Relaxed structures from a DFT study of an adlayer of CH3C on Ir(111)

They can include metastable forms and reference structures, such as a clean host or a free molecule. Learned potentials proposed many of the starting structures, and made any amorphous part.

A slab (C24H36Ir96), relaxed in rev-vdW-DF2 with the first 64 atoms held:
156
Lattice="10.9144 0 0 -5.4572 9.4522 0 0 0 27.5" pbc="T T F"
Ir 1.364 0.788 6
Ir 4.093 0.788 6
Ir 6.822 0.788 6
Ir 9.55 0.788 6
Ir 0 3.151 6
Ir 2.729 3.151 6
Ir 5.457 3.151 6
Ir 8.186 3.151 6
Ir -1.364 5.514 6
Ir 1.364 5.514 6
Ir 4.093 5.514 6
Ir 6.822 5.514 6
Ir -2.729 7.877 6
Ir 0 7.877 6
Ir 2.729 7.877 6
Ir 5.457 7.877 6
Ir 0 0 8.228
Ir 2.729 0 8.228
Ir 5.457 0 8.228
Ir 8.186 0 8.228
Ir -1.364 2.363 8.228
Ir 1.364 2.363 8.228
Ir 4.093 2.363 8.228
Ir 6.822 2.363 8.228
Ir -2.729 4.726 8.228
Ir 0 4.726 8.228
Ir 2.729 4.726 8.228
Ir 5.457 4.726 8.228
Ir -4.093 7.089 8.228
Ir -1.364 7.089 8.228
Ir 1.364 7.089 8.228
Ir 4.093 7.089 8.228
Ir 0 1.575 10.456
Ir 2.729 1.575 10.456
Ir 5.457 1.575 10.456
Ir 8.186 1.575 10.456
Ir -1.364 3.938 10.456
Ir 1.364 3.938 10.456
Ir 4.093 3.938 10.456
Ir 6.822 3.938 10.456
Ir -2.729 6.301 10.456
Ir 0 6.301 10.456
Ir 2.729 6.301 10.456
Ir 5.457 6.301 10.456
Ir -4.093 8.665 10.456
Ir -1.364 8.665 10.456
Ir 1.364 8.665 10.456
Ir 4.093 8.665 10.456
Ir 1.364 0.788 12.684
Ir 4.093 0.788 12.684
Ir 6.822 0.788 12.684
Ir 9.55 0.788 12.684
Ir 0 3.151 12.684
Ir 2.729 3.151 12.684
Ir 5.457 3.151 12.684
Ir 8.186 3.151 12.684
Ir -1.364 5.514 12.684
Ir 1.364 5.514 12.684
Ir 4.093 5.514 12.684
Ir 6.822 5.514 12.684
Ir -2.729 7.877 12.684
Ir 0 7.877 12.684
Ir 2.729 7.877 12.684
Ir 5.457 7.877 12.684
Ir 5.457 0.007 14.919
Ir 1.358 2.36 14.918
Ir 4.096 2.359 14.931
Ir 6.825 2.369 14.887
Ir 9.526 2.351 14.901
Ir -0.004 4.731 14.905
Ir 2.735 4.725 14.92
Ir 5.458 4.715 14.89
Ir 8.175 4.717 14.874
Ir -1.361 7.084 14.911
Ir 1.374 7.09 14.902
Ir 4.098 7.09 14.857
Ir 6.805 7.067 14.902
Ir -2.736 9.449 14.916
Ir 2.724 9.447 14.866
Ir 5.438 9.438 14.896
Ir -1.304 3.941 17.141
Ir -2.687 6.331 17.149
Ir 8.198 1.543 17.188
Ir 0.009 1.581 17.193
Ir 5.485 1.589 17.239
Ir 4.072 3.908 17.24
Ir 2.793 6.327 17.239
Ir 5.463 6.299 17.171
Ir -4.074 8.658 17.201
Ir 4.116 8.671 17.175
Ir 6.876 3.956 17.281
Ir 0.095 6.326 17.3
Ir 1.365 8.656 17.257
Ir 2.727 1.553 17.446
Ir 1.385 3.961 17.396
Ir -1.331 8.651 17.394
C 6.882 2.335 18.526
C -0.12 3.116 18.529
C 5.421 4.741 18.478
C -2.558 4.811 18.454
C 4.198 7.143 18.503
C -2.815 7.772 18.54
C 2.764 9.438 18.486
C 1.172 0.681 18.558
C 4.242 0.843 18.607
C 1.503 5.61 18.578
C 0.089 7.855 18.629
C 2.808 3.186 18.661
C 5.273 4.651 19.946
C -2.394 5.014 19.91
C 0.741 0.499 19.977
C 7.14 2.462 19.998
C -0.278 3.136 20
H -1.493 5.62 20.041
C 1.793 5.759 20.021
C 4.518 7.292 19.96
C -2.937 7.777 20.018
C 2.638 9.345 19.959
H -0.275 0.875 20.095
C 4.493 0.991 20.057
C -0.047 7.75 20.121
H 8.165 2.171 20.214
C 2.683 3.095 20.155
H 5.233 3.608 20.245
H 2.741 5.279 20.241
H 5.5 6.871 20.152
H 4.57 8.337 20.226
H -4.751 8.904 20.221
H 7.141 0.295 20.277
H 5.423 0.499 20.322
H 4.625 2.042 20.291
H -1.219 2.654 20.284
H 7.034 3.481 20.325
H 4.337 5.1 20.257
H 7.68 5.555 20.336
H 1.93 6.807 20.253
H -3.91 7.385 20.33
H 2.645 8.307 20.277
H -0.291 4.16 20.375
H -0.239 6.72 20.427
H -2.846 8.782 20.424
H 8.88 0.415 20.529
H 2.531 2.065 20.457
H 0.489 2.609 20.547
H 1.833 3.648 20.521
H -2.256 4.123 20.508
H 6.06 5.129 20.541
H -2.207 7.167 20.529
H -0.879 8.33 20.482
H 3.714 0.61 20.733
H 6.505 1.88 20.664
H 3.531 3.457 20.733
H 1.046 5.36 20.723
H 3.833 6.826 20.675
H 0.814 8.092 20.698
H 1.363 0.959 20.758

A slab (C24H36Ir96), relaxed in rev-vdW-DF2 with the first 64 atoms held:
156
Lattice="10.9144 0 0 -5.4572 9.4522 0 0 0 27.5" pbc="T T F"
Ir 1.364 0.788 6
Ir 4.093 0.788 6
Ir 6.822 0.788 6
Ir 9.55 0.788 6
Ir 0 3.151 6
Ir 2.729 3.151 6
Ir 5.457 3.151 6
Ir 8.186 3.151 6
Ir -1.364 5.514 6
Ir 1.364 5.514 6
Ir 4.093 5.514 6
Ir 6.822 5.514 6
Ir -2.729 7.877 6
Ir 0 7.877 6
Ir 2.729 7.877 6
Ir 5.457 7.877 6
Ir 0 0 8.228
Ir 2.729 0 8.228
Ir 5.457 0 8.228
Ir 8.186 0 8.228
Ir -1.364 2.363 8.228
Ir 1.364 2.363 8.228
Ir 4.093 2.363 8.228
Ir 6.822 2.363 8.228
Ir -2.729 4.726 8.228
Ir 0 4.726 8.228
Ir 2.729 4.726 8.228
Ir 5.457 4.726 8.228
Ir -4.093 7.089 8.228
Ir -1.364 7.089 8.228
Ir 1.364 7.089 8.228
Ir 4.093 7.089 8.228
Ir 0 1.575 10.456
Ir 2.729 1.575 10.456
Ir 5.457 1.575 10.456
Ir 8.186 1.575 10.456
Ir -1.364 3.938 10.456
Ir 1.364 3.938 10.456
Ir 4.093 3.938 10.456
Ir 6.822 3.938 10.456
Ir -2.729 6.301 10.456
Ir 0 6.301 10.456
Ir 2.729 6.301 10.456
Ir 5.457 6.301 10.456
Ir -4.093 8.665 10.456
Ir -1.364 8.665 10.456
Ir 1.364 8.665 10.456
Ir 4.093 8.665 10.456
Ir 1.364 0.788 12.684
Ir 4.093 0.788 12.684
Ir 6.822 0.788 12.684
Ir 9.55 0.788 12.684
Ir 0 3.151 12.684
Ir 2.729 3.151 12.684
Ir 5.457 3.151 12.684
Ir 8.186 3.151 12.684
Ir -1.364 5.514 12.684
Ir 1.364 5.514 12.684
Ir 4.093 5.514 12.684
Ir 6.822 5.514 12.684
Ir -2.729 7.877 12.684
Ir 0 7.877 12.684
Ir 2.729 7.877 12.684
Ir 5.457 7.877 12.684
Ir 2.723 -0.001 14.915
Ir 5.46 0.002 14.93
Ir 9.532 2.346 14.888
Ir 1.361 2.363 14.918
Ir 4.098 2.359 14.935
Ir 6.826 2.363 14.86
Ir -0.006 4.725 14.915
Ir 2.732 4.729 14.93
Ir 5.451 4.719 14.866
Ir 8.17 4.713 14.89
Ir -1.368 7.089 14.918
Ir 1.37 7.085 14.935
Ir 4.097 7.089 14.86
Ir 6.803 7.072 14.888
Ir 2.722 9.445 14.866
Ir 5.442 9.439 14.89
Ir 0.024 1.583 17.186
Ir 5.516 1.606 17.227
Ir 8.218 1.572 17.151
Ir -1.331 3.932 17.183
Ir 6.85 3.953 17.154
Ir -2.705 6.309 17.186
Ir 2.788 6.332 17.227
Ir 5.489 6.298 17.151
Ir -4.059 8.658 17.183
Ir 4.122 8.679 17.154
Ir 4.101 3.931 17.258
Ir 1.372 8.657 17.258
Ir 1.417 3.957 17.419
Ir -1.312 8.683 17.419
Ir 2.756 1.57 17.46
Ir 0.027 6.296 17.46
C 8.235 0.019 18.465
C 1.204 0.682 18.543
C 6.941 2.421 18.477
C -0.088 3.083 18.531
C 5.506 4.745 18.465
C -1.525 5.408 18.543
C 4.213 7.147 18.477
C -2.817 7.809 18.531
C 4.285 0.879 18.613
C 1.557 5.605 18.613
C 2.85 3.201 18.679
C 0.122 7.927 18.679
C 7.291 2.607 19.923
C 5.43 4.709 19.945
C 4.562 7.333 19.923
C 2.701 9.435 19.945
C 0.813 0.469 19.97
C 4.606 1.067 20.044
C -0.128 3.083 20.013
C -1.916 5.195 19.97
C 1.878 5.793 20.044
C -2.856 7.809 20.013
H -0.196 0.842 20.134
H 8.298 2.234 20.088
H -2.925 5.568 20.134
H 5.569 6.96 20.088
H 4.732 2.127 20.233
C 2.782 3.135 20.18
H 7.309 3.657 20.165
H -1.948 4.143 20.188
H 2.004 6.853 20.233
C 0.053 7.861 20.18
H 4.58 8.383 20.165
H -4.677 8.869 20.188
H 7.237 0.439 20.292
H 5.565 0.608 20.261
H 5.424 3.685 20.31
H 4.508 5.165 20.291
H 2.836 5.334 20.261
H 2.696 8.412 20.31
H 0.678 2.514 20.439
H -1.045 2.638 20.419
H -0.036 4.091 20.413
H -2.051 7.24 20.439
H -3.773 7.364 20.419
H -2.764 8.818 20.413
H 8.983 0.502 20.456
H 2.639 2.11 20.514
H 6.255 5.228 20.456
H -0.09 6.836 20.514
H 1.955 3.7 20.58
H -0.773 8.426 20.58
H 1.467 0.909 20.737
H 6.646 2.131 20.668
H 3.663 3.507 20.7
H -1.262 5.635 20.737
H 3.917 6.857 20.668
H 0.934 8.233 20.7
H 3.875 0.688 20.774
H 1.146 5.414 20.774

A slab (C24H36Ir96), relaxed in rev-vdW-DF2 with the first 64 atoms held:
156
Lattice="10.9144 0 0 -5.4572 9.4522 0 0 0 27.5" pbc="T T F"
Ir 1.364 0.788 6
Ir 4.093 0.788 6
Ir 6.822 0.788 6
Ir 9.55 0.788 6
Ir 0 3.151 6
Ir 2.729 3.151 6
Ir 5.457 3.151 6
Ir 8.186 3.151 6
Ir -1.364 5.514 6
Ir 1.364 5.514 6
Ir 4.093 5.514 6
Ir 6.822 5.514 6
Ir -2.729 7.877 6
Ir 0 7.877 6
Ir 2.729 7.877 6
Ir 5.457 7.877 6
Ir 0 0 8.228
Ir 2.729 0 8.228
Ir 5.457 0 8.228
Ir 8.186 0 8.228
Ir -1.364 2.363 8.228
Ir 1.364 2.363 8.228
Ir 4.093 2.363 8.228
Ir 6.822 2.363 8.228
Ir -2.729 4.726 8.228
Ir 0 4.726 8.228
Ir 2.729 4.726 8.228
Ir 5.457 4.726 8.228
Ir -4.093 7.089 8.228
Ir -1.364 7.089 8.228
Ir 1.364 7.089 8.228
Ir 4.093 7.089 8.228
Ir 0 1.575 10.456
Ir 2.729 1.575 10.456
Ir 5.457 1.575 10.456
Ir 8.186 1.575 10.456
Ir -1.364 3.938 10.456
Ir 1.364 3.938 10.456
Ir 4.093 3.938 10.456
Ir 6.822 3.938 10.456
Ir -2.729 6.301 10.456
Ir 0 6.301 10.456
Ir 2.729 6.301 10.456
Ir 5.457 6.301 10.456
Ir -4.093 8.665 10.456
Ir -1.364 8.665 10.456
Ir 1.364 8.665 10.456
Ir 4.093 8.665 10.456
Ir 1.364 0.788 12.684
Ir 4.093 0.788 12.684
Ir 6.822 0.788 12.684
Ir 9.55 0.788 12.684
Ir 0 3.151 12.684
Ir 2.729 3.151 12.684
Ir 5.457 3.151 12.684
Ir 8.186 3.151 12.684
Ir -1.364 5.514 12.684
Ir 1.364 5.514 12.684
Ir 4.093 5.514 12.684
Ir 6.822 5.514 12.684
Ir -2.729 7.877 12.684
Ir 0 7.877 12.684
Ir 2.729 7.877 12.684
Ir 5.457 7.877 12.684
Ir 1.362 2.366 14.918
Ir 4.093 2.367 14.894
Ir 6.834 2.365 14.867
Ir 9.546 2.355 14.905
Ir -0.001 4.726 14.939
Ir 2.732 4.733 14.931
Ir 5.447 4.729 14.858
Ir 8.184 4.725 14.908
Ir -1.363 7.087 14.924
Ir 1.375 7.086 14.935
Ir 4.105 7.093 14.859
Ir 6.812 7.074 14.902
Ir -2.738 9.449 14.917
Ir 0.005 9.448 14.891
Ir 2.729 9.437 14.857
Ir 5.443 9.447 14.902
Ir 5.43 1.562 17.046
Ir 5.501 6.276 17.143
Ir 0.043 1.583 17.216
Ir 8.17 1.565 17.153
Ir 6.818 3.912 17.155
Ir -2.698 6.329 17.241
Ir 2.795 6.338 17.215
Ir -4.067 8.658 17.203
Ir 1.38 8.684 17.248
Ir 4.109 8.695 17.152
Ir 4.122 3.926 17.258
Ir -1.403 3.906 17.351
Ir 1.423 3.973 17.422
Ir -1.317 8.672 17.4
Ir 2.741 1.573 17.454
Ir 0.039 6.295 17.468
C 8.212 0.047 18.485
C 4.327 0.904 18.546
C 8.003 3.028 18.515
C 5.522 4.711 18.482
C 4.229 7.148 18.456
C 1.21 0.677 18.571
C -0.013 3.084 18.572
C -1.475 5.489 18.617
C 1.581 5.623 18.615
C -2.815 7.843 18.559
C 2.878 3.206 18.672
C 0.14 7.953 18.663
C 4.791 1.158 19.927
C 4.612 7.342 19.891
C 8.235 0.047 19.967
C 0.85 0.498 20.011
H 4.934 2.228 20.038
H 6.819 2.25 20.028
C 7.728 2.844 19.959
C 0.029 3.122 20.05
C 5.553 4.731 19.962
C 1.94 5.828 20.035
H 5.636 6.999 20.02
C -2.797 7.909 20.037
H 5.764 0.693 20.052
C -1.746 5.338 20.08
H 4.614 8.394 20.124
H -0.137 0.915 20.197
C 2.902 3.142 20.176
H 2.905 5.366 20.223
H 2.079 6.891 20.204
C 0.135 7.956 20.163
H 6.395 5.322 20.349
H -2.767 5.639 20.314
H -4.672 8.904 20.253
H 9.132 0.535 20.368
H 7.385 0.573 20.397
H 0.853 2.559 20.441
H 5.654 3.73 20.38
H 0.16 4.142 20.402
H -1.661 4.312 20.383
H 4.648 5.158 20.388
H -1.967 7.367 20.446
H 2.763 8.491 20.377
H -2.686 8.938 20.381
H 2.763 2.119 20.526
H 8.502 2.295 20.491
H -0.859 2.707 20.534
H 7.55 3.757 20.512
H -3.688 7.476 20.511
H 3.831 3.49 20.62
H 2.13 3.733 20.645
H 0.05 6.951 20.561
H 1.03 8.372 20.613
H -0.685 8.521 20.584
H 1.54 0.929 20.749
H 4.001 6.856 20.659
H 4.143 0.821 20.754
H 1.232 5.464 20.797
H -1.077 5.879 20.758
